Relaxed point defects in CaSr2Cd2As2Se2 (R-3m)

Each is one defect in a periodic cell, named by the atoms that it adds and removes. Nearby atoms may have rearranged, and its site needn't be the most stable one. Unless it was free, the lattice is the bulk crystal's, which may come from another functional.

One Se vacancy (As14Ca7Cd14Se13Sr14), relaxed in r2SCAN+rVV10:
62
Lattice="10.9843 -3.8051 0 -19.7718 -3.8051 0 10.9843 -8.8785 -14.3643" pbc="T T T"
Ca 0 -12.712 -14.358
Ca 8.762 -12.669 -14.358
Ca 13.205 -12.67 -14.358
Ca 17.575 -12.683 -14.363
Se -2.185 -11.408 -12.753
Se 2.186 -11.408 -12.752
Se 10.982 -11.43 -12.752
Se -6.591 -11.415 -12.729
Se 6.59 -11.414 -12.728
Se 15.378 -11.413 -12.728
Se 19.773 -11.416 -12.729
Sr -8.786 -10.145 -10.917
Sr -4.393 -10.148 -10.918
Sr 0 -10.147 -10.921
Sr 4.389 -10.147 -10.917
Sr 8.79 -10.149 -10.916
Sr 13.177 -10.148 -10.917
Sr 17.576 -10.144 -10.917
As 0.001 -12.682 -9.048
As -6.59 -8.876 -9.046
As -2.199 -8.878 -9.047
As 2.196 -8.879 -9.044
As 6.588 -8.879 -9.049
As 10.983 -8.878 -9.047
As 15.377 -8.88 -9.05
Cd -2.197 -11.416 -8.148
Cd 2.196 -11.416 -8.14
Cd -4.393 -7.609 -8.142
Cd -0.001 -7.611 -8.143
Cd 4.392 -7.61 -8.142
Cd 8.783 -7.61 -8.146
Cd 13.181 -7.608 -8.145
Cd -10.981 -8.883 -6.207
Cd -6.582 -8.878 -6.203
Cd -2.192 -8.876 -6.207
Cd 2.195 -8.885 -6.202
Cd 6.587 -8.873 -6.206
Cd 0.001 -5.074 -6.206
Cd 4.392 -5.072 -6.209
As -13.179 -7.611 -5.315
As -8.785 -7.621 -5.302
As -4.384 -7.605 -5.303
As 0.002 -7.607 -5.304
As 4.385 -7.606 -5.303
As 8.79 -7.614 -5.308
As 2.196 -3.806 -5.307
Sr 10.984 -6.355 -3.429
Sr -15.378 -6.343 -3.442
Sr -10.985 -6.339 -3.441
Sr -6.589 -6.342 -3.441
Sr -2.186 -6.335 -3.429
Sr 2.186 -6.336 -3.429
Sr 6.594 -6.341 -3.442
Se -17.574 -5.075 -1.63
Se -13.183 -5.073 -1.629
Se -8.787 -5.075 -1.63
Se -4.394 -5.073 -1.629
Se 4.395 -5.074 -1.63
Se 8.787 -5.072 -1.628
Ca -15.378 -3.803 0
Ca -6.593 -3.806 0
Ca 0.002 -0.002 0
